Relaxed structures from a DFT study of these cases:
- MoO2Cl2 adsorbed on a full inhibitor layer of hexamethyldisilazane (bound by SiMe3(NHSiMe3) + H* → SiC3H9* + SiC3H11N; 2.7 per nm²) on amorphous Al2O3 with 7.2 OH per nm²
- the reaction O-H* + MoO2Cl2 → O-MoO2Cl* + HCl at a full inhibitor layer of hexamethyldisilazane (bound by SiMe3(NHSiMe3) + H* → SiC3H9* + SiC3H11N; 2.7 per nm²) on amorphous Al2O3 with 7.2 OH per nm²
- the reaction O-[C3H9Si]* + MoO2Cl2 → O-MoOCl2(O[C3H9Si])* at a full inhibitor layer of hexamethyldisilazane (bound by SiMe3(NHSiMe3) + H* → SiC3H9* + SiC3H11N; 2.7 per nm²) on amorphous Al2O3 with 7.2 OH per nm²
- MoO2Cl2 adsorbed on a full inhibitor layer of hexamethyldisilazane (bound by SiMe3(NHSiMe3) + H* → SiC3H9* + SiC3H11N; 2.7 per nm²), less one molecule per cell, on amorphous Al2O3 with 7.2 OH per nm²
- the reaction O-H* + MoO2Cl2 → O-MoO2Cl* + HCl at a full inhibitor layer of hexamethyldisilazane (bound by SiMe3(NHSiMe3) + H* → SiC3H9* + SiC3H11N; 2.7 per nm²), less one molecule per cell, on amorphous Al2O3 with 7.2 OH per nm²
- the reaction O-[C3H9Si]* + MoO2Cl2 → O-MoO2Cl* + [C3H9Si]Cl at a full inhibitor layer of hexamethyldisilazane (bound by SiMe3(NHSiMe3) + H* → SiC3H9* + SiC3H11N; 2.7 per nm²), less one molecule per cell, on amorphous Al2O3 with 7.2 OH per nm²

They can include metastable forms and reference structures, such as a clean host or a free molecule. Learned potentials proposed many of the starting structures, and made any amorphous part.

A slab (Al36C9Cl2H38MoO63Si3), relaxed in r2SCAN+rVV10 with the first 52 atoms held:
152
Lattice="10.3634 0 0 -0.0736 10.699 0 0 0 27.5" pbc="T T F"
H 0.559 4.656 6
H 9.607 0.713 6.199
H 5.632 10.403 6.731
O 0.467 5.129 6.829
O 9.748 10.666 6.761
H 9.216 6.821 7.071
O 5.081 10.394 7.52
H 5.85 3.325 7.611
H 1.074 0.032 7.696
O 8.667 6.339 7.703
O 9.895 2.857 7.856
O 7.309 9.059 7.923
O 7.394 1.112 8.008
O 5.21 2.731 8.013
O 2.407 3.369 8.13
Al 9.449 4.684 8.081
Al 1.776 5.05 8.104
O 2.843 6.349 8.106
Al 8.641 10.293 8.097
O 1.708 0.529 8.281
Al 1.059 2.227 8.485
Al 5.694 1.061 8.626
O 7.882 4.029 8.639
O 9.609 8.793 8.656
Al 8.473 2.212 8.85
Al 5.698 9.097 8.78
Al 8.071 7.672 8.858
O 3.776 9.044 9.201
Al 3.864 3.176 9.336
O 0.419 4.942 9.326
O 9.387 0.712 9.424
Al 3.141 7.388 9.432
O 4.031 1.361 9.509
O 6.329 7.542 9.528
Al 2.936 10.63 9.5
O 5.972 10.427 9.972
Al 6.879 4.149 10.114
O 0.801 2.328 10.245
O 5.134 4.168 10.174
Al 10.305 8.272 10.16
O 1.593 7.613 10.329
O 9.011 7.104 10.36
O 7.605 2.534 10.503
O 2.728 4.054 10.619
Al 0.226 0.58 10.739
O 4.096 6.629 10.674
Al 0.954 4.024 10.781
O 1.936 10.629 10.955
O 7.274 5.504 11.122
Al 5.875 6.843 11.183
O 9.971 9.604 11.252
Al 4.009 4.947 11.604
Al 5.889 10.114 11.636
Al 8.89 5.926 11.727
O 10.062 4.544 11.968
Al 8.013 1.82 12.092
Al 1.989 7.274 12.072
O 9.732 1.323 12.197
O 6.37 8.445 12.195
O 4.382 10.533 12.48
O 6.867 0.564 12.577
O 2.469 5.647 12.551
O 5.237 5.976 12.617
O 0.271 7.43 12.662
Al 2.546 10.396 12.693
O 4.508 3.597 12.785
Al 10.1 9.143 12.904
O 2.736 8.529 13.06
O 7.642 3.115 13.204
O 2.293 1.454 13.273
O 0.882 10.253 13.534
O 8.615 5.911 13.554
Al 0.37 1.242 13.708
Al 3.508 2.553 13.764
Al 6.026 3.352 13.791
Al 9.654 4.33 13.865
Al 7.067 8.489 13.875
Al 5.35 0.233 14.011
O 8.812 8.631 13.954
Al 2.256 5.394 14.281
Al 5.159 6.147 14.32
O 0.218 2.884 14.416
Al 9.963 7.025 14.423
O 5.06 1.909 14.471
O 0.559 5.504 14.554
H 1.605 3.341 14.802
O 2.58 3.712 14.774
O 3.501 6.555 14.841
O 6.496 7.154 14.845
O 6.59 9.978 14.771
O 9.375 0.857 14.904
O 6.03 4.714 14.917
Al 2.854 8.334 14.936
O 3.813 10.024 14.865
O 0.997 8.06 15.149
Al 7.63 5.631 15.294
O 8.633 4.127 15.434
Al 8.027 10.631 15.639
Al 9.221 2.474 15.824
H 3.679 10.291 15.788
O 8.947 6.806 15.939
H 0.79 8.32 16.055
H 1.641 0.283 16.333
H 8.672 7.69 16.283
H 2.606 1.778 16.353
O 7.591 1.473 16.467
O 3.057 8.485 16.699
O 8.548 9.363 16.726
H 4.585 2.572 16.809
C 2.157 1.003 16.977
H 5.272 10.13 17.119
H 3.217 5.241 17.216
O 10.087 2.419 17.313
H 5.692 3.825 17.298
O 7.046 5.743 17.299
H 2.955 0.469 17.5
H 4.729 6.076 17.513
C 5.29 2.857 17.589
H 0.604 6.574 17.578
H 8.355 9.457 17.659
Si 6.587 1.551 17.799
C 3.716 5.936 17.895
Si 2.844 7.582 18.03
C 5.678 10.595 18.02
Si 0.919 1.754 18.167
C 1.025 7.252 18.325
H 0.438 8.176 18.317
H 4.727 2.982 18.517
H 6.345 9.858 18.475
H 4.923 0.029 18.718
H 2.11 3.871 18.665
H 10.006 10.353 18.744
O 9.131 4.961 18.878
H 3.786 5.446 18.869
Mo 7.708 5.818 18.875
C 0.362 0.351 19.283
H 8.297 2.63 19.289
C 1.719 3.041 19.255
H 0.881 6.784 19.304
C 7.579 1.813 19.355
H 4.619 8.467 19.546
H 8.147 0.908 19.574
Cl 8.072 7.905 19.62
C 3.529 8.419 19.562
H 1.158 10.482 19.626
H 3.157 9.437 19.691
H 2.54 2.622 19.844
H 0.982 3.45 19.953
H 10.195 0.704 20.169
H 6.907 1.99 20.199
Cl 6.316 4.893 20.349
H 3.234 7.846 20.446

A slab (Al36C9Cl2H38MoO63Si3), relaxed in r2SCAN+rVV10 with the first 52 atoms held:
152
Lattice="10.3634 0 0 -0.0736 10.699 0 0 0 27.5" pbc="T T F"
H 0.559 4.656 6
H 9.607 0.713 6.199
H 5.632 10.403 6.731
O 0.467 5.129 6.829
O 9.748 10.666 6.761
H 9.216 6.821 7.071
O 5.081 10.394 7.52
H 5.85 3.325 7.611
H 1.074 0.032 7.696
O 8.667 6.339 7.703
O 9.895 2.857 7.856
O 7.309 9.059 7.923
O 7.394 1.112 8.008
O 5.21 2.731 8.013
O 2.407 3.369 8.13
Al 9.449 4.684 8.081
Al 1.776 5.05 8.104
O 2.843 6.349 8.106
Al 8.641 10.293 8.097
O 1.708 0.529 8.281
Al 1.059 2.227 8.485
Al 5.694 1.061 8.626
O 7.882 4.029 8.639
O 9.609 8.793 8.656
Al 8.473 2.212 8.85
Al 5.698 9.097 8.78
Al 8.071 7.672 8.858
O 3.776 9.044 9.201
Al 3.864 3.176 9.336
O 0.419 4.942 9.326
O 9.387 0.712 9.424
Al 3.141 7.388 9.432
O 4.031 1.361 9.509
O 6.329 7.542 9.528
Al 2.936 10.63 9.5
O 5.972 10.427 9.972
Al 6.879 4.149 10.114
O 0.801 2.328 10.245
O 5.134 4.168 10.174
Al 10.305 8.272 10.16
O 1.593 7.613 10.329
O 9.011 7.104 10.36
O 7.605 2.534 10.503
O 2.728 4.054 10.619
Al 0.226 0.58 10.739
O 4.096 6.629 10.674
Al 0.954 4.024 10.781
O 1.936 10.629 10.955
O 7.274 5.504 11.122
Al 5.875 6.843 11.183
O 9.971 9.604 11.252
Al 4.009 4.947 11.604
Al 5.892 10.113 11.636
Al 8.89 5.928 11.726
O 10.064 4.547 11.966
Al 8.014 1.817 12.089
Al 1.991 7.272 12.072
O 9.733 1.322 12.197
O 6.37 8.442 12.193
O 4.388 10.533 12.479
O 6.873 0.556 12.583
O 2.476 5.649 12.563
O 5.232 5.981 12.62
O 0.274 7.428 12.657
Al 2.552 10.397 12.694
O 4.509 3.595 12.782
Al 10.104 9.141 12.902
O 2.742 8.525 13.059
O 7.639 3.11 13.199
O 2.295 1.455 13.274
O 8.614 5.914 13.549
O 0.887 10.25 13.533
Al 0.376 1.241 13.705
Al 3.51 2.557 13.765
Al 6.026 3.349 13.789
Al 9.655 4.335 13.859
Al 7.069 8.48 13.869
O 8.812 8.623 13.943
Al 5.358 0.231 14.012
Al 2.255 5.399 14.292
Al 5.155 6.148 14.324
O 0.22 2.887 14.406
Al 9.952 7.023 14.417
O 5.061 1.907 14.47
O 0.555 5.504 14.555
H 1.599 3.344 14.791
O 2.578 3.713 14.778
O 6.495 7.151 14.846
O 6.595 9.964 14.778
O 9.386 0.857 14.902
O 6.022 4.711 14.912
O 3.502 6.558 14.875
Al 2.845 8.343 14.932
O 3.809 10.035 14.853
O 0.995 8.046 15.138
Al 7.622 5.627 15.304
O 8.631 4.131 15.418
Al 8.027 10.637 15.629
Al 9.203 2.477 15.805
H 3.655 10.303 15.773
O 8.939 6.811 15.941
H 0.823 8.236 16.068
H 2.43 1.563 16.172
H 8.664 7.684 16.299
O 7.573 1.495 16.415
H 1.586 0.115 16.734
O 3.002 8.562 16.693
O 8.517 9.412 16.777
H 4.509 2.54 16.902
C 2.127 1.008 17.064
H 5.1 10.221 17.116
H 5.687 3.794 17.193
O 10.056 2.431 17.3
O 7.035 5.661 17.276
H 4.153 5.777 17.547
H 0.842 6.329 17.5
H 9.135 9.69 17.456
H 3.03 0.678 17.581
C 5.294 2.859 17.588
H 2.321 4.18 17.728
Si 6.583 1.538 17.761
C 5.672 10.587 17.968
Si 1.032 2.094 18.129
Si 2.802 7.82 18.117
H 0.322 7.894 18.129
C 1.073 7.101 18.237
H 6.394 9.808 18.218
C 4.116 6.514 18.35
H 5.073 7.05 18.363
H 4.828 3.059 18.555
C 1.935 3.655 18.604
H 4.977 10.681 18.806
O 9.145 5.025 18.865
Mo 7.666 5.782 18.862
H 1.256 4.331 19.127
H 0.918 6.666 19.227
C 7.624 1.745 19.29
H 8.294 2.604 19.255
H 2.779 3.448 19.267
H 3.997 5.985 19.297
H 8.256 0.862 19.409
H 2.533 9.959 19.385
Cl 7.931 7.894 19.548
H 0.216 0.191 19.559
C 2.968 8.979 19.58
C 0.654 1.181 19.724
H 4.012 9.122 19.866
H 6.99 1.819 20.178
H 1.572 1.035 20.299
H 10.326 1.748 20.349
Cl 6.415 4.744 20.394
H 2.447 8.557 20.445

A slab (Al36C9Cl2H38MoO63Si3), relaxed in r2SCAN+rVV10 with the first 52 atoms held:
152
Lattice="10.3634 0 0 -0.0736 10.699 0 0 0 27.5" pbc="T T F"
H 0.559 4.656 6
H 9.607 0.713 6.199
H 5.632 10.403 6.731
O 0.467 5.129 6.829
O 9.748 10.666 6.761
H 9.216 6.821 7.071
O 5.081 10.394 7.52
H 5.85 3.325 7.611
H 1.074 0.032 7.696
O 8.667 6.339 7.703
O 9.895 2.857 7.856
O 7.309 9.059 7.923
O 7.394 1.112 8.008
O 5.21 2.731 8.013
O 2.407 3.369 8.13
Al 9.449 4.684 8.081
Al 1.776 5.05 8.104
O 2.843 6.349 8.106
Al 8.641 10.293 8.097
O 1.708 0.529 8.281
Al 1.059 2.227 8.485
Al 5.694 1.061 8.626
O 7.882 4.029 8.639
O 9.609 8.793 8.656
Al 8.473 2.212 8.85
Al 5.698 9.097 8.78
Al 8.071 7.672 8.858
O 3.776 9.044 9.201
Al 3.864 3.176 9.336
O 0.419 4.942 9.326
O 9.387 0.712 9.424
Al 3.141 7.388 9.432
O 4.031 1.361 9.509
O 6.329 7.542 9.528
Al 2.936 10.63 9.5
O 5.972 10.427 9.972
Al 6.879 4.149 10.114
O 0.801 2.328 10.245
O 5.134 4.168 10.174
Al 10.305 8.272 10.16
O 1.593 7.613 10.329
O 9.011 7.104 10.36
O 7.605 2.534 10.503
O 2.728 4.054 10.619
Al 0.226 0.58 10.739
O 4.096 6.629 10.674
Al 0.954 4.024 10.781
O 1.936 10.629 10.955
O 7.274 5.504 11.122
Al 5.875 6.843 11.183
O 9.971 9.604 11.252
Al 4.009 4.947 11.604
Al 5.89 10.113 11.636
Al 8.89 5.927 11.725
O 10.062 4.545 11.965
Al 8.014 1.817 12.09
Al 1.992 7.273 12.072
O 9.733 1.322 12.197
O 6.37 8.443 12.192
O 4.387 10.535 12.478
O 6.87 0.559 12.583
O 2.476 5.65 12.563
O 5.233 5.981 12.621
O 0.275 7.429 12.657
Al 2.552 10.397 12.694
O 4.51 3.594 12.782
Al 10.104 9.142 12.902
O 2.743 8.527 13.058
O 7.641 3.112 13.199
O 2.295 1.456 13.274
O 8.614 5.914 13.549
O 0.888 10.25 13.533
Al 0.375 1.24 13.707
Al 3.511 2.557 13.765
Al 6.026 3.35 13.791
Al 9.652 4.334 13.859
Al 7.068 8.48 13.869
O 8.812 8.621 13.94
Al 5.359 0.233 14.01
Al 2.254 5.401 14.293
Al 5.156 6.148 14.324
O 0.217 2.887 14.406
Al 9.952 7.022 14.414
O 5.06 1.908 14.472
O 0.554 5.503 14.554
H 1.602 3.345 14.794
O 2.578 3.714 14.777
O 6.495 7.152 14.847
O 6.596 9.965 14.778
O 9.387 0.854 14.905
O 6.023 4.711 14.913
O 3.502 6.557 14.874
Al 2.847 8.344 14.93
O 3.811 10.035 14.853
O 0.998 8.044 15.137
Al 7.622 5.629 15.308
O 8.632 4.132 15.421
Al 8.026 10.638 15.632
Al 9.208 2.478 15.806
H 3.665 10.299 15.775
O 8.941 6.813 15.94
H 0.832 8.21 16.072
H 2.439 1.566 16.18
H 8.667 7.688 16.296
O 7.575 1.496 16.419
H 1.602 0.114 16.743
O 3.01 8.559 16.691
O 8.516 9.408 16.775
H 4.516 2.546 16.906
C 2.138 1.009 17.072
H 5.163 10.188 17.09
H 5.695 3.796 17.213
O 10.064 2.424 17.299
O 7.037 5.669 17.276
H 4.167 5.774 17.545
H 0.855 6.318 17.464
H 9.127 9.687 17.46
H 3.044 0.684 17.588
C 5.299 2.859 17.597
Si 6.587 1.535 17.766
H 2.315 4.189 17.756
C 5.675 10.583 17.967
Si 1.036 2.09 18.136
Si 2.805 7.809 18.111
H 0.325 7.87 18.115
C 1.081 7.08 18.212
C 4.124 6.51 18.349
H 6.386 9.817 18.281
H 5.078 7.051 18.366
H 4.831 3.051 18.564
C 1.934 3.649 18.625
O 9.157 5.011 18.845
H 4.928 10.69 18.757
Mo 7.684 5.78 18.857
H 1.253 4.314 19.16
H 0.925 6.629 19.196
C 7.627 1.741 19.296
H 8.291 2.603 19.267
H 2.779 3.437 19.283
H 4.005 5.979 19.295
H 8.263 0.86 19.409
H 2.477 9.93 19.39
Cl 7.974 7.887 19.543
H 0.196 0.194 19.565
C 2.948 8.965 19.578
C 0.65 1.176 19.728
H 3.987 9.143 19.859
H 6.992 1.805 20.183
H 1.567 1.016 20.301
H 10.332 1.755 20.356
Cl 6.438 4.75 20.397
H 2.447 8.521 20.443

A slab (Al36C9H38O61Si3), relaxed in r2SCAN+rVV10 with the first 52 atoms held:
147
Lattice="10.3634 0 0 -0.0736 10.699 0 0 0 27.5" pbc="T T F"
H 0.559 4.656 6
H 9.607 0.713 6.199
H 5.632 10.403 6.731
O 0.467 5.129 6.829
O 9.748 10.666 6.761
H 9.216 6.821 7.071
O 5.081 10.394 7.52
H 5.85 3.325 7.611
H 1.074 0.032 7.696
O 8.667 6.339 7.703
O 9.895 2.857 7.856
O 7.309 9.059 7.923
O 7.394 1.112 8.008
O 5.21 2.731 8.013
O 2.407 3.369 8.13
Al 9.449 4.684 8.081
Al 1.776 5.05 8.104
O 2.843 6.349 8.106
Al 8.641 10.293 8.097
O 1.708 0.529 8.281
Al 1.059 2.227 8.485
Al 5.694 1.061 8.626
O 7.882 4.029 8.639
O 9.609 8.793 8.656
Al 8.473 2.212 8.85
Al 5.698 9.097 8.78
Al 8.071 7.672 8.858
O 3.776 9.044 9.201
Al 3.864 3.176 9.336
O 0.419 4.942 9.326
O 9.387 0.712 9.424
Al 3.141 7.388 9.432
O 4.031 1.361 9.509
O 6.329 7.542 9.528
Al 2.936 10.63 9.5
O 5.972 10.427 9.972
Al 6.879 4.149 10.114
O 0.801 2.328 10.245
O 5.134 4.168 10.174
Al 10.305 8.272 10.16
O 1.593 7.613 10.329
O 9.011 7.104 10.36
O 7.605 2.534 10.503
O 2.728 4.054 10.619
Al 0.226 0.58 10.739
O 4.096 6.629 10.674
Al 0.954 4.024 10.781
O 1.936 10.629 10.955
O 7.274 5.504 11.122
Al 5.875 6.843 11.183
O 9.971 9.604 11.252
Al 4.009 4.947 11.604
Al 5.879 10.115 11.637
Al 8.893 5.924 11.71
O 10.069 4.545 11.965
Al 8.004 1.813 12.091
Al 1.989 7.279 12.079
O 9.727 1.319 12.205
O 6.369 8.451 12.201
O 4.379 10.545 12.484
O 6.87 0.548 12.584
O 2.469 5.651 12.555
O 5.237 5.974 12.618
O 0.28 7.435 12.678
Al 2.544 10.397 12.693
O 4.495 3.601 12.787
Al 10.094 9.14 12.903
O 2.74 8.532 13.068
O 7.602 3.116 13.172
O 2.291 1.445 13.28
O 8.626 5.919 13.521
O 0.879 10.242 13.538
Al 0.363 1.228 13.724
Al 3.503 2.55 13.766
Al 6.008 3.35 13.791
Al 9.699 4.334 13.846
Al 7.072 8.519 13.883
Al 5.361 0.237 14.021
O 8.821 8.611 13.961
Al 2.255 5.397 14.286
Al 5.144 6.158 14.32
O 0.235 2.883 14.407
O 5.057 1.916 14.472
Al 9.957 7.044 14.458
O 0.556 5.515 14.557
H 1.601 3.335 14.793
O 2.577 3.712 14.768
O 6.498 7.153 14.811
O 6.611 9.999 14.801
O 9.375 0.867 14.931
O 6.03 4.725 14.92
O 3.496 6.55 14.858
Al 2.86 8.343 14.941
O 3.861 10.012 14.869
Al 7.65 5.626 15.111
O 1.006 8.041 15.196
O 8.627 4.133 15.354
Al 8.014 10.674 15.708
Al 9.211 2.505 15.822
H 3.817 10.181 15.825
O 8.865 6.747 15.946
H 2.196 1.134 16.005
H 0.865 8.215 16.135
H 8.577 7.589 16.357
O 7.615 1.555 16.476
H 1.012 0.009 16.66
O 3.111 8.514 16.684
O 8.442 9.396 16.813
C 1.791 0.726 16.938
H 4.507 1.701 16.95
O 10.049 2.553 17.33
H 2.45 3.983 17.266
H 5.15 0.11 17.424
H 2.59 0.169 17.425
H 6.217 4.209 17.398
H 4.148 5.616 17.403
C 5.084 1.168 17.706
H 1.007 6.369 17.674
H 8.846 9.62 17.653
Si 6.795 1.869 17.903
Si 1.066 2.067 18.022
H 5.337 6.806 17.952
Si 3.073 7.752 18.116
C 2.236 3.507 18.225
C 6.79 3.704 18.178
H 7.811 4.096 18.182
C 4.346 6.384 18.153
C 1.336 7.104 18.416
H 0.617 7.933 18.404
H 4.53 1.204 18.647
H 3.189 3.211 18.667
H 1.79 4.262 18.876
H 6.329 3.951 19.137
H 4.389 5.887 19.125
H 7.483 10.597 19.209
C 7.596 0.984 19.331
H 1.244 6.633 19.399
H 4.495 9.34 19.399
H 8.632 1.29 19.457
C 3.482 8.945 19.498
H 2.791 9.791 19.525
H 0.294 0.377 19.722
C 0.813 1.339 19.731
H 1.79 1.173 20.195
H 7.061 1.22 20.255
H 0.257 2.015 20.386
H 3.419 8.441 20.466

A slab (Al36C9H38O61Si3), relaxed in r2SCAN+rVV10 with the first 52 atoms held:
147
Lattice="10.3634 0 0 -0.0736 10.699 0 0 0 27.5" pbc="T T F"
H 0.559 4.656 6
H 9.607 0.713 6.199
H 5.632 10.403 6.731
O 0.467 5.129 6.829
O 9.748 10.666 6.761
H 9.216 6.821 7.071
O 5.081 10.394 7.52
H 5.85 3.325 7.611
H 1.074 0.032 7.696
O 8.667 6.339 7.703
O 9.895 2.857 7.856
O 7.309 9.059 7.923
O 7.394 1.112 8.008
O 5.21 2.731 8.013
O 2.407 3.369 8.13
Al 9.449 4.684 8.081
Al 1.776 5.05 8.104
O 2.843 6.349 8.106
Al 8.641 10.293 8.097
O 1.708 0.529 8.281
Al 1.059 2.227 8.485
Al 5.694 1.061 8.626
O 7.882 4.029 8.639
O 9.609 8.793 8.656
Al 8.473 2.212 8.85
Al 5.698 9.097 8.78
Al 8.071 7.672 8.858
O 3.776 9.044 9.201
Al 3.864 3.176 9.336
O 0.419 4.942 9.326
O 9.387 0.712 9.424
Al 3.141 7.388 9.432
O 4.031 1.361 9.509
O 6.329 7.542 9.528
Al 2.936 10.63 9.5
O 5.972 10.427 9.972
Al 6.879 4.149 10.114
O 0.801 2.328 10.245
O 5.134 4.168 10.174
Al 10.305 8.272 10.16
O 1.593 7.613 10.329
O 9.011 7.104 10.36
O 7.605 2.534 10.503
O 2.728 4.054 10.619
Al 0.226 0.58 10.739
O 4.096 6.629 10.674
Al 0.954 4.024 10.781
O 1.936 10.629 10.955
O 7.274 5.504 11.122
Al 5.875 6.843 11.183
O 9.971 9.604 11.252
Al 4.009 4.947 11.604
Al 5.88 10.116 11.638
Al 8.896 5.924 11.708
O 10.068 4.545 11.963
Al 8.004 1.814 12.091
Al 1.988 7.277 12.078
O 9.727 1.32 12.202
O 6.366 8.453 12.202
O 4.382 10.541 12.49
O 6.87 0.55 12.585
O 2.471 5.65 12.56
O 5.234 5.975 12.617
O 0.275 7.429 12.667
Al 2.545 10.4 12.694
O 4.492 3.598 12.793
Al 10.098 9.137 12.903
O 2.735 8.533 13.066
O 7.605 3.117 13.174
O 2.292 1.448 13.282
O 8.623 5.911 13.52
O 0.879 10.247 13.537
Al 0.364 1.233 13.718
Al 3.501 2.551 13.778
Al 6.009 3.351 13.79
Al 9.697 4.33 13.846
Al 7.07 8.523 13.883
Al 5.36 0.236 14.026
O 8.818 8.606 13.952
Al 2.253 5.401 14.291
Al 5.142 6.165 14.319
O 0.237 2.886 14.396
O 5.058 1.914 14.481
Al 9.948 7.041 14.45
O 0.553 5.517 14.555
H 1.61 3.342 14.815
O 2.582 3.72 14.788
O 6.496 7.159 14.811
O 6.616 10.004 14.808
O 9.379 0.867 14.927
O 6.035 4.733 14.907
O 3.493 6.564 14.859
Al 2.843 8.349 14.942
O 3.847 10.014 14.875
Al 7.649 5.621 15.105
O 0.983 8.053 15.17
O 8.63 4.126 15.371
Al 8.027 10.672 15.716
Al 9.239 2.5 15.827
H 3.748 10.231 15.817
O 8.858 6.743 15.938
H 0.825 8.266 16.099
H 1.713 0.331 16.45
H 2.773 1.758 16.372
H 8.579 7.587 16.352
O 7.645 1.546 16.514
O 3.025 8.538 16.696
H 4.8 2.983 16.754
O 8.493 9.384 16.797
C 2.258 1.07 17.047
O 10.177 2.504 17.268
H 4.025 5.552 17.3
H 5.223 10.411 17.336
H 5.962 4.085 17.484
H 0.917 6.242 17.462
H 3.015 0.532 17.622
C 5.456 3.128 17.61
H 8.9 9.604 17.635
H 5.196 6.757 17.847
Si 6.676 1.761 17.868
C 4.216 6.313 18.058
Si 2.927 7.665 18.065
C 5.819 0.138 18.196
Si 1.068 2.009 18.151
H 2.343 4.143 18.192
C 1.194 6.96 18.238
H 0.446 7.763 18.22
H 4.831 3.212 18.503
H 6.446 10.075 18.545
C 1.923 3.467 18.938
H 5.076 0.287 18.984
H 4.283 5.804 19.024
H 8.367 3.031 19.168
H 1.078 6.454 19.199
H -0.024 10.662 19.218
C 7.691 2.196 19.362
H 1.21 4.037 19.539
H 2.709 9.671 19.525
C 0.575 0.863 19.551
H 2.733 3.149 19.6
C 3.247 8.723 19.572
H 8.29 1.352 19.699
H 4.309 8.941 19.689
H 1.471 0.533 20.083
H 7.02 2.477 20.179
H 10.306 1.371 20.28
H 2.915 8.2 20.473

A slab (Al36C9H38O61Si3), relaxed in r2SCAN+rVV10 with the first 52 atoms held:
147
Lattice="10.3634 0 0 -0.0736 10.699 0 0 0 27.5" pbc="T T F"
H 0.559 4.656 6
H 9.607 0.713 6.199
H 5.632 10.403 6.731
O 0.467 5.129 6.829
O 9.748 10.666 6.761
H 9.216 6.821 7.071
O 5.081 10.394 7.52
H 5.85 3.325 7.611
H 1.074 0.032 7.696
O 8.667 6.339 7.703
O 9.895 2.857 7.856
O 7.309 9.059 7.923
O 7.394 1.112 8.008
O 5.21 2.731 8.013
O 2.407 3.369 8.13
Al 9.449 4.684 8.081
Al 1.776 5.05 8.104
O 2.843 6.349 8.106
Al 8.641 10.293 8.097
O 1.708 0.529 8.281
Al 1.059 2.227 8.485
Al 5.694 1.061 8.626
O 7.882 4.029 8.639
O 9.609 8.793 8.656
Al 8.473 2.212 8.85
Al 5.698 9.097 8.78
Al 8.071 7.672 8.858
O 3.776 9.044 9.201
Al 3.864 3.176 9.336
O 0.419 4.942 9.326
O 9.387 0.712 9.424
Al 3.141 7.388 9.432
O 4.031 1.361 9.509
O 6.329 7.542 9.528
Al 2.936 10.63 9.5
O 5.972 10.427 9.972
Al 6.879 4.149 10.114
O 0.801 2.328 10.245
O 5.134 4.168 10.174
Al 10.305 8.272 10.16
O 1.593 7.613 10.329
O 9.011 7.104 10.36
O 7.605 2.534 10.503
O 2.728 4.054 10.619
Al 0.226 0.58 10.739
O 4.096 6.629 10.674
Al 0.954 4.024 10.781
O 1.936 10.629 10.955
O 7.274 5.504 11.122
Al 5.875 6.843 11.183
O 9.971 9.604 11.252
Al 4.009 4.947 11.604
Al 5.879 10.115 11.638
Al 8.893 5.924 11.71
O 10.069 4.546 11.965
Al 8.004 1.813 12.091
Al 1.989 7.279 12.079
O 9.727 1.319 12.205
O 6.369 8.451 12.201
O 4.38 10.544 12.485
O 6.871 0.548 12.583
O 2.469 5.651 12.556
O 5.236 5.974 12.618
O 0.28 7.435 12.677
Al 2.544 10.397 12.693
O 4.495 3.6 12.787
Al 10.094 9.14 12.903
O 2.74 8.532 13.068
O 7.602 3.117 13.171
O 2.291 1.445 13.28
O 8.625 5.92 13.521
O 0.879 10.242 13.538
Al 0.363 1.228 13.724
Al 3.503 2.55 13.767
Al 6.008 3.35 13.791
Al 9.699 4.333 13.845
Al 7.071 8.519 13.883
Al 5.36 0.237 14.022
O 8.82 8.611 13.962
Al 2.254 5.396 14.286
Al 5.143 6.158 14.321
O 0.236 2.884 14.406
O 5.057 1.916 14.473
Al 9.957 7.044 14.459
O 0.555 5.515 14.556
H 1.599 3.335 14.791
O 2.576 3.711 14.767
O 6.498 7.153 14.811
O 6.612 9.999 14.8
O 9.376 0.868 14.931
O 6.03 4.725 14.92
O 3.496 6.55 14.857
Al 2.859 8.343 14.942
O 3.862 10.011 14.87
Al 7.65 5.625 15.111
O 1.005 8.042 15.195
O 8.626 4.132 15.354
Al 8.016 10.673 15.707
Al 9.212 2.506 15.823
H 3.819 10.179 15.826
O 8.864 6.746 15.946
H 2.188 1.127 16.002
H 0.861 8.222 16.132
H 8.578 7.588 16.358
O 7.617 1.552 16.478
H 1.007 0.007 16.668
O 3.109 8.514 16.684
O 8.447 9.395 16.812
C 1.788 0.725 16.938
H 4.508 1.682 16.946
O 10.052 2.557 17.33
H 2.456 3.981 17.261
H 5.158 0.094 17.423
H 2.589 0.169 17.424
H 6.212 4.201 17.393
H 4.148 5.616 17.412
C 5.086 1.152 17.704
H 1.008 6.363 17.671
H 8.833 9.619 17.66
Si 6.793 1.863 17.904
Si 1.068 2.07 18.022
H 5.334 6.811 17.955
Si 3.069 7.753 18.117
C 2.244 3.506 18.22
C 6.78 3.698 18.178
H 7.799 4.093 18.19
C 4.345 6.388 18.159
C 1.332 7.099 18.412
H 0.61 7.926 18.397
H 4.53 1.186 18.644
H 3.199 3.204 18.657
H 1.806 4.262 18.875
H 6.309 3.943 19.133
H 4.389 5.895 19.133
H 7.48 10.594 19.215
C 7.596 0.982 19.332
H 1.24 6.63 19.395
H 4.482 9.344 19.407
H 8.634 1.286 19.454
C 3.469 8.946 19.501
H 2.777 9.791 19.525
H 0.294 0.384 19.725
C 0.814 1.346 19.732
H 1.79 1.181 20.198
H 7.065 1.222 20.258
H 0.257 2.023 20.384
H 3.403 8.441 20.468
